Relaxed structures: amorphous Co55P25Zr15B5

A learned potential made each cell by melting and quenching, and DFT then relaxed it at 0 K.

A cell of the glass, with its volume free (B5Co54P25Zr15), relaxed in r2SCAN:
99
Lattice="10.6893 0 0 0 10.6893 0 0 0 10.6893" pbc="T T T"
Co 6.767 10.512 0.045
P 1.178 0.724 0.088
P 4.849 4.708 0.187
Co 9.333 7.345 0.24
Co 7.053 8.116 0.459
Co 0.102 9.569 0.521
Zr 7.522 5.35 0.617
Co 0.515 3.235 0.717
P 3.315 7.83 0.705
Co 4.919 9.306 1.126
B 8.455 9.612 1.055
P 7.004 2.606 1.225
Co 3.152 3.972 1.394
Co 4.941 6.538 1.435
Co 8.986 3.254 1.581
Co 10.467 5.664 1.663
P 0.245 7.84 1.863
Zr 4.646 1.327 1.953
Co 7.872 0.926 2.087
Co 5.528 3.97 2.072
Co 1.085 1.461 2.229
B 6.402 7.534 2.255
Zr 2.194 9.646 2.293
Co 2.138 6.803 2.385
P 1.574 4.692 2.594
Co 7.044 9.493 2.574
Co 9.878 10.024 2.599
P 8.824 4.962 2.918
P 9.762 1.66 2.973
Zr 8.698 7.64 3.16
Co 10.554 3.691 3.37
Co 6.811 5.788 3.353
P 4.989 9.775 3.404
B 6.581 0.509 3.637
B 4.596 3.085 3.621
P 2.525 1.084 3.834
Co 2.599 3.204 3.792
Zr 7.093 2.965 3.93
Zr 4.314 5.493 3.92
Co 0.686 8.328 4.033
Co 8.563 0.402 4.316
Co 5.877 7.884 4.262
Co 0.541 5.907 4.424
Co 4.805 1.173 4.529
Co 0.651 0.17 4.612
P 2.423 7.208 4.661
P 9.697 9.435 4.977
Co 9.012 5.038 5.093
Zr 3.094 9.721 5.349
P 7.548 6.78 5.357
Co 4.429 3.428 5.537
Zr 10.326 2.364 5.568
Co 6.48 4.929 5.728
Co 9.592 7.426 5.79
Co 2.441 1.869 5.971
Zr 7 0.446 6.149
Zr 2.064 4.546 6.094
Co 3.958 7.464 6.309
P 5.978 8.707 6.307
P 8.112 3.532 6.383
B 10.519 5.728 6.454
P 4.561 1.466 6.74
Co 1.211 7.221 6.705
Co 9.703 10.625 6.818
P 1.242 0.277 6.858
Co 4.644 5.313 7.015
Co 6.194 2.968 7.065
Co 6.438 6.87 7.218
Co 4.638 9.978 7.275
Co 9.892 4.21 7.472
Co 8.04 8.707 7.476
P 10.356 8.64 7.701
Co 2.44 8.996 7.88
Co 8.523 1.979 7.955
P 2.95 6.459 8.021
Co 7.641 5.013 8.172
Co 3.043 0.703 8.334
Co 9.67 6.639 8.293
Zr 3.885 3.422 8.474
Co 5.905 1.093 8.607
Zr 0.717 2.386 8.562
Co 1.2 5.212 8.6
P 7.852 10.679 8.56
Co 0.614 10.277 8.89
P 6.993 3.097 9.12
P 7.551 7.178 9.136
Zr 4.844 8.275 9.129
Co 5.654 5.738 9.191
Co 9.069 3.582 9.748
Co 8.948 9.22 9.71
Zr 1.152 7.625 9.816
P 4.553 0.433 10.14
Co 3.254 5.93 10.123
P 2.075 4.052 10.207
P 10.174 5.344 10.152
Co 2.731 9.864 10.327
Co 5.405 2.642 10.529
Zr 9.31 1.124 10.606
Co 2.888 1.936 10.585

A cell of the glass, with its volume free (B5Co56P25Zr15), relaxed in r2SCAN:
101
Lattice="10.726 0 0 0 10.726 0 0 0 10.726" pbc="T T T"
Co 3.679 3.517 0.048
Zr 6.706 7.308 0.022
Co 0.593 1.468 0.256
Co 2.003 9.897 0.279
Co 2.15 5.437 0.445
Co 5.267 1.517 0.515
B 1.696 3.13 0.539
B 8.251 9.348 0.487
Co 9.008 3.51 0.685
P 4.125 10.467 0.833
Co 10.294 9.412 0.926
Co 6.219 9.765 1.112
Co 2.865 1.515 1.241
Co 1.109 7.552 1.246
Co 4.259 7.298 1.299
Co 9.432 7.261 1.321
P 4.226 5.125 1.522
P 8.259 5.419 1.514
Co 0.059 4.989 1.643
P 7.116 2.549 1.848
Zr 9.049 0.814 1.938
P 0.875 0.14 2.04
Co 5.11 3.262 2.224
Co 2.563 3.666 2.327
Co 6.236 5.646 2.502
P 6.318 7.839 2.536
Co 8.139 8.995 2.539
Co 0.231 2.465 2.762
Co 2.435 6.166 2.784
Zr 2.832 9.174 2.806
P 6.728 0.002 3.009
Co 4.659 0.355 2.978
Co 8.719 3.664 3.047
Co 10.477 8.858 3.23
Co 2.168 1.067 3.462
P 1.011 4.515 3.533
P 3.885 2.282 3.657
Co 4.675 7.278 3.744
Zr 9.206 6.431 3.824
P 1.225 7.551 3.934
B 9.264 2.103 4.123
Zr 4.095 4.839 4.333
Co 8.221 0.115 4.418
Zr 6.567 2.381 4.477
B 9.011 8.946 4.546
P 4.749 9.217 4.642
P 6.61 6.023 4.729
Co 6.995 8.305 4.702
Zr 0.199 0.217 4.819
Co 1.998 2.97 4.941
Co 10.355 3.748 5.034
Co 1.371 5.818 5.267
Co 8.114 4.456 5.417
Co 2.676 8.263 5.424
Zr 3.482 0.421 5.662
Co 8.98 1.954 6.017
P 9.956 5.644 6.219
P 4.656 3.056 6.316
P 7.358 0.611 6.435
Zr 4.776 7.097 6.401
Zr 0.291 8.12 6.431
Co 8.528 9.52 6.359
P 0.408 2.262 6.55
Co 6.017 4.731 6.478
Co 5.974 9.576 6.494
B 2.357 6.624 6.844
Co 3.269 4.856 6.893
Co 2.727 2.499 7.169
Zr 7.883 7.147 7.178
Co 5.49 1.299 7.29
Co 0.851 4.379 7.271
Co 1.961 10.108 7.38
Co 10.281 0.393 7.511
Zr 8.758 3.894 7.899
P 4.36 9.73 7.956
Co 2.904 8.101 8.081
P 9.443 9.185 8.192
Co 8.027 1.487 8.307
Co 10.224 6.258 8.305
Co 4.811 3.643 8.474
P 6.186 5.605 8.53
Co 5.575 7.8 8.494
Co 0.843 2.266 8.677
Co 1.874 6.019 8.752
P 2.531 3.919 8.977
Zr 6.868 10.008 9.089
P 0.95 0.048 9.231
Zr 3.404 1.109 9.33
P 6.017 1.974 9.26
Co 0.647 8.446 9.362
P 9.548 2.13 9.817
Co 4.293 5.99 9.764
Co 8.503 5.592 9.928
Co 8.991 8.078 9.858
Co 9.42 10.63 9.875
Co 0.24 4.125 9.989
Co 4.297 8.913 10.13
P 2.592 7.619 10.27
P 10.638 6.361 10.432
Co 7.598 1.492 10.7
Zr 6.352 4.143 10.7

A cell of the glass, with its volume free (B5Co54P25Zr15), relaxed in r2SCAN:
99
Lattice="10.6817 0 0 0 10.6817 0 0 0 10.6817" pbc="T T T"
P 9.002 6.323 0.099
Co 7.034 1.332 0.247
Co 4.686 3.997 0.225
Co 2.886 10.376 0.166
Co 2.245 2.349 0.337
Co 7.735 8.07 0.316
B 6.641 3.333 0.449
Co 0.724 6.874 0.381
Co 3.2 7.865 0.843
P 4.518 6.189 0.91
Co 9.936 8.817 0.978
Zr 0.44 0.61 1.327
P 1.06 3.84 1.37
P 8.519 -0.001 1.565
P 3.716 1.182 1.552
Zr 8.788 2.7 1.621
Co 9.943 5.122 1.668
Co 5.545 2.497 1.871
Zr 6.894 5.497 1.899
Co 4.194 9.685 2.023
Co 1.418 8.792 2.131
P 6.6 8.379 2.183
B 0.011 7.256 2.252
Co 6.405 0.197 2.447
Co 8.711 7.29 2.548
Co 2.958 3 2.569
Co 4.483 4.754 2.586
Zr 2.17 6.001 2.61
Co 4.838 7.261 2.852
Co 9.906 9.406 3.231
P 3.098 8.371 3.433
Co 4.463 1.077 3.63
Co 7.313 2.813 3.63
P 8.739 4.633 3.634
Co 8.362 0.545 3.685
P 1.17 10.207 3.784
Co 10.37 6.069 3.899
P 5.141 3.264 4.006
Zr 0.6 3.471 3.994
Co 5.187 9.39 4.098
Co 10.458 1.117 4.158
Co 7.601 8.844 4.198
Co 2.224 1.328 4.346
Co 5.478 5.589 4.526
B 6.156 7.479 4.711
Co 1.112 7.931 4.671
P 9.543 7.877 4.732
Co 3.277 4.445 4.794
Co 7.922 6.321 4.767
P 8.903 2.365 5.091
Co 2.795 9.696 5.109
Co 6.495 0.904 5.171
P 1.455 5.754 5.157
P 4.51 0.172 5.745
Zr 3.762 7.133 5.666
Co 4.567 2.404 5.931
P 2.43 2.758 5.927
Zr 6.964 4.052 5.899
Co 0.049 9.961 5.912
P 8.142 10.279 5.871
Co 9.609 4.526 5.99
Co 6.128 9.196 6.216
Co 6.328 6.693 6.64
Co 8.455 8.092 6.583
Co 1.411 4.344 6.774
Co 2.692 0.823 6.88
Co 4.647 4.742 6.94
P 1.7 8.797 6.887
Co 7.892 1.716 7.049
Zr 0.084 1.917 7.003
P 9.851 6.413 7.035
Co 1.294 6.7 7.183
Co 3.763 9.428 7.357
Co 9.249 10.4 7.744
Co 5.494 0.617 7.755
Co 8.138 5.588 7.938
P 8.714 3.56 7.999
P 5.289 8.109 7.974
B 2.347 5.31 8.253
Zr 2.943 2.858 8.518
Co 7.261 8.976 8.504
Co 1.384 10.235 8.616
Zr 6.163 3.123 8.723
P 3.564 0.251 8.874
P 7.341 0.592 8.883
P 4.151 5.116 9.038
Zr 9.959 8.159 8.977
Zr 2.901 7.534 9.092
Zr 0.102 4.786 9.243
B 10.332 0.166 9.342
Co 9.196 1.948 9.382
Zr 6.366 6.42 9.54
P 0.711 1.826 9.579
Co 4.577 1.569 10.243
Co 8.689 10.26 10.193
Co 8.149 4.335 10.273
Zr 5.641 9.706 10.485
P 1.244 8.967 10.597
Co 2.436 5.064 10.665

A cell of the glass, with its volume free (B5Co56P25Zr15), relaxed in r2SCAN:
101
Lattice="10.7793 0 0 0 10.7793 0 0 0 10.7793" pbc="T T T"
Co 9.556 8.29 0.036
Co 3.186 1.978 0.38
P 8.332 1.01 0.452
Co 7.836 3.062 0.597
Co 0.805 9.994 0.82
Co 4.545 6.705 0.855
Co 1.125 6.801 0.935
Zr 7.231 7.486 1.094
B 10.215 0.518 1.199
Zr 9.614 4.681 1.287
Co 1.805 4.093 1.377
P 3.884 4.628 1.392
Co 6.541 5.054 1.415
Co 5.384 3.047 1.455
Co 6.044 9.901 1.488
P 4.827 0.957 1.605
Co 8.707 9.898 1.564
P 3.115 8.061 1.841
Co 3.083 10.329 1.776
Co 1.115 1.508 1.851
P 9.909 7.27 1.894
Co 9.511 2.072 2.159
Co 7.057 1.23 2.348
Co 1.227 8.605 2.767
Co 7.428 3.538 2.933
Co 3.064 6.146 2.895
B 1.603 0.002 2.956
P 0.516 3.316 2.955
Co 5.086 8.292 2.996
Co 8.376 5.999 3.08
Zr 3.215 2.4 3.214
P 6.273 6.382 3.241
Co 10.456 10.639 3.26
Co 5.004 4.583 3.433
P 7.225 9.548 3.413
Co 4.876 0.019 3.596
Zr 0.57 5.91 3.646
Co 9.203 8.369 3.574
P 8.783 1.547 4.082
Co 5.689 2.403 4.058
Co 9.428 3.783 4.136
P 0.348 8.885 4.7
Co 6.965 0.612 4.807
P 4.033 9.184 4.849
Co 2.1 10.29 4.76
P 3.464 5.17 4.904
Co 4.968 6.817 4.914
P 9.194 5.809 5.034
Zr 0.523 1.744 5.134
Co 7.609 7.364 5.184
Zr 6.833 4.675 5.366
Co 6.078 9.232 5.486
Zr 2.36 7.434 5.573
Zr 8.956 10.007 5.57
Co 4.475 3.429 5.837
Co 10.236 7.446 6.027
Zr 4.155 0.904 6.108
Co 8.643 2.294 6.117
P 6.46 2.171 6.436
Co 2.399 4.6 6.685
P 5.978 7.279 6.79
P 1.763 0.135 7.061
Co 4.685 5.584 7.248
Co 6.682 10.774 7.204
P 0.788 6.284 7.29
Co 1.579 2.38 7.378
Co 7.774 8.267 7.444
P 10.178 2.901 7.539
B 3.408 3.039 7.535
Co 10.432 0.745 7.586
Zr 8.932 5.385 7.568
Co 1.64 8.234 7.938
Zr 4.274 9.094 7.886
P 8.701 10.407 8.026
P 6.363 4.708 8.249
Co 0.693 4.414 8.265
Co 5.205 2.852 8.361
Co 10.004 8.693 8.377
P 5.315 0.673 8.744
Co 3.131 1.127 8.757
Zr 7.965 2.133 8.773
Co 5.98 7.01 9.099
Co 1.22 10.306 9.084
Zr 2.858 6.334 9.197
Co 2.891 3.598 9.426
Co 10.586 6.436 9.392
P 8.311 7.208 9.383
Co 9.611 3.988 9.633
Zr 7.124 9.707 9.807
Co 7.552 5.134 9.993
P 0.749 8.344 9.975
Co 9.712 10.636 10.024
Zr 0.552 1.998 10.09
Co 4.907 4.786 10.154
B 6.246 3.399 10.305
P 0.912 4.802 10.365
P 4.955 8.408 10.41
Co 4.409 10.515 10.452
B 2.44 0.113 10.55
Co 6.175 1.401 10.644
Co 2.762 8.71 10.553
